Relaxed structures: Pnma YScO3(001) on Fm-3m Ba2MgWO6(110)

1 cell of YScO3(001) on 1 of Ba2MgWO6(110), with [100] along [1-10]; the film is strained by +2.4% and −0.1% in the plane and −0.8% along its normal. The learned potential PET-MAD placed the film on the substrate, for up to three pairs of terminations. DFT then relaxed up to 6 Å on each side of the interface, with the rest of the substrate held and the rest of the film rigid, and the same atoms of each slab alone.

The interface (14 Ba, 7 Mg, 84 O, 14 Sc, 7 W and 14 Y atoms), relaxed in r2SCAN+rVV10:
140
Lattice="5.7104 0 0 0 8.0757 0 0 0 51.84" pbc="T T F"
O 1.409 4.038 6.686
O 4.299 4.038 6.686
W 5.709 4.04 7.789
O 5.707 2.029 7.936
O 5.709 6.047 7.933
Ba 2.855 2.199 7.971
Ba 2.856 5.879 7.973
Mg 5.709 0.002 8.262
O 1.367 4.038 9.343
O 4.342 4.039 9.341
O 1.541 8.074 9.412
O 4.168 8.073 9.411
W 2.856 0.001 10.843
O 2.855 1.92 10.823
Ba 0.001 2.101 10.783
Mg 2.855 4.038 10.799
Ba 0 5.977 10.785
O 2.853 6.156 10.826
O 1.49 0 12.18
O 4.22 0 12.18
O 1.365 4.038 12.306
O 4.346 4.038 12.306
Mg 0 0 13.671
Ba 2.855 2.019 13.671
O 0 2.108 13.671
W 0 4.038 13.671
O 0 5.968 13.671
Ba 2.855 6.057 13.671
O 1.365 4.038 15.036
O 4.346 4.038 15.036
O 1.49 0 15.161
O 4.22 0 15.161
W 2.855 0 16.526
O 2.855 1.93 16.526
Ba 0 2.019 16.526
Mg 2.855 4.038 16.526
Ba 0 6.057 16.526
O 2.855 6.146 16.526
O 1.49 0 17.891
O 4.22 0 17.891
O 1.365 4.038 18.016
O 4.346 4.038 18.016
Mg 0 0 19.381
Ba 2.855 2.019 19.381
O 0 2.108 19.381
W 0 4.038 19.381
O 0 5.968 19.381
Ba 2.855 6.057 19.381
O 1.365 4.038 20.746
O 4.346 4.038 20.746
O 1.484 0.001 20.907
O 4.233 0 20.917
W 2.853 0 22.25
O 2.856 1.92 22.213
Mg 2.858 4.038 22.221
O 2.855 6.156 22.212
Ba 0 2.035 22.267
Ba 5.709 6.042 22.266
O 4.38 4.039 23.647
O 1.505 0.001 23.668
O 4.181 0 23.687
O 1.38 4.038 23.727
Ba 2.825 2.094 25
Ba 2.825 5.983 24.998
O 0.006 2.101 25.098
W 5.681 4.039 25.123
O 0.008 5.976 25.099
Mg 5.702 0.001 25.154
O 4.237 4.04 26.253
O 1.279 4.037 26.507
O 0.132 0.003 27.226
O 3.337 1.832 27.46
O 3.335 6.251 27.458
Y 2.851 4.042 28.101
Sc 5.265 1.929 28.163
Sc 5.264 6.16 28.164
Y 2.585 0.004 28.534
O 5.1 4.043 28.799
O 1.125 1.492 29.427
O 1.123 6.596 29.429
O 4.132 1.428 29.891
O 4.13 6.663 29.889
O 2.701 4.044 30.322
Y 5.583 0.006 30.858
Sc 2.382 2.037 30.991
Y 4.919 4.043 31.05
Sc 2.381 6.049 30.991
O 2.098 0.006 31.643
O 0.664 2.609 32.02
O 0.663 5.478 32.02
O 3.511 2.583 32.636
O 3.51 5.505 32.636
O 4.931 0.006 32.965
Y 2.039 4.043 33.539
Sc 5.255 2.024 33.659
Sc 5.255 6.063 33.659
Y 2.761 0.006 33.78
O 5.579 4.044 34.353
O 1.289 1.466 34.683
O 1.288 6.622 34.683
O 4.144 1.465 35.323
O 4.143 6.623 35.322
O 2.724 4.044 35.653
Y 5.616 0.006 36.226
Sc 2.4 2.023 36.347
Sc 2.4 6.064 36.347
Y 4.894 4.043 36.467
O 2.076 0.006 37.041
O 0.657 2.584 37.37
O 0.654 5.505 37.37
O 3.511 2.583 38.01
O 3.51 5.505 38.011
O 4.931 0.006 38.339
Y 2.039 4.043 38.913
Sc 5.255 2.024 39.033
Sc 5.255 6.063 39.034
Y 2.761 0.006 39.155
O 5.579 4.044 39.727
O 1.289 1.466 40.057
O 1.288 6.622 40.057
O 4.141 1.423 40.673
O 4.141 6.669 40.673
O 2.735 4.044 41.018
Y 5.627 0.009 41.59
Sc 2.44 2.043 41.705
Sc 2.441 6.042 41.704
Y 4.897 4.04 41.895
O 2.067 0.006 42.377
O 0.643 2.488 42.65
O 0.65 5.585 42.652
O 3.605 2.599 43.328
O 3.61 5.485 43.326
O 4.891 0.005 44.094
Sc 5.473 2.071 44.392
Y 2.122 4.046 44.357
Sc 5.474 6.016 44.386
Y 2.597 0.008 44.452
O 5.594 4.043 44.868
O 1.617 1.822 45.162
O 1.622 6.26 45.156

The strained slab of Pnma YScO3(001) alone (42 O, 14 Sc and 14 Y atoms), relaxed in r2SCAN+rVV10:
70
Lattice="5.7104 0 0 0 8.0757 0 0 0 30.72" pbc="T T F"
O 3.191 2.233 6.555
O 3.191 5.857 6.555
O 4.912 0.007 6.846
Y 2.202 4.045 7.247
Y 2.687 0.008 7.338
Sc 5.043 1.979 7.333
Sc 5.043 6.11 7.333
O 5.617 4.045 7.633
O 1.19 1.453 8.367
O 1.19 6.637 8.367
O 4.159 1.553 9.066
O 4.161 6.534 9.067
O 2.733 4.045 9.32
Y 5.615 0.007 9.822
Sc 2.358 2.007 9.999
Sc 2.358 6.084 10
Y 4.878 4.046 10.115
O 2.066 0.007 10.681
O 0.657 2.625 11.024
O 0.657 5.466 11.024
O 3.508 2.585 11.648
O 3.507 5.506 11.649
O 4.928 0.008 11.978
Y 2.036 4.045 12.552
Sc 5.252 2.026 12.671
Sc 5.252 6.065 12.672
Y 2.758 0.007 12.793
O 5.576 4.045 13.365
O 1.286 1.468 13.695
O 1.285 6.623 13.695
O 4.141 1.467 14.335
O 4.14 6.625 14.335
O 2.721 4.045 14.665
Y 5.613 0.007 15.238
Sc 2.397 2.025 15.36
Sc 2.397 6.066 15.359
Y 4.891 4.045 15.479
O 2.073 0.007 16.053
O 0.654 2.586 16.382
O 0.651 5.506 16.382
O 3.508 2.585 17.023
O 3.507 5.506 17.023
O 4.928 0.008 17.352
Y 2.036 4.045 17.926
Sc 5.252 2.026 18.046
Sc 5.252 6.065 18.046
Y 2.758 0.007 18.167
O 5.576 4.045 18.74
O 1.286 1.468 19.07
O 1.285 6.623 19.07
O 4.138 1.425 19.685
O 4.138 6.67 19.685
O 2.732 4.046 20.031
Y 5.624 0.01 20.603
Sc 2.437 2.045 20.718
Sc 2.438 6.044 20.717
Y 4.894 4.041 20.908
O 2.064 0.007 21.39
O 0.64 2.49 21.662
O 0.647 5.586 21.665
O 3.602 2.601 22.341
O 3.607 5.487 22.339
O 4.888 0.006 23.106
Sc 5.47 2.072 23.404
Y 2.119 4.048 23.37
Sc 5.471 6.017 23.399
Y 2.594 0.01 23.465
O 5.591 4.045 23.881
O 1.614 1.824 24.175
O 1.619 6.261 24.169
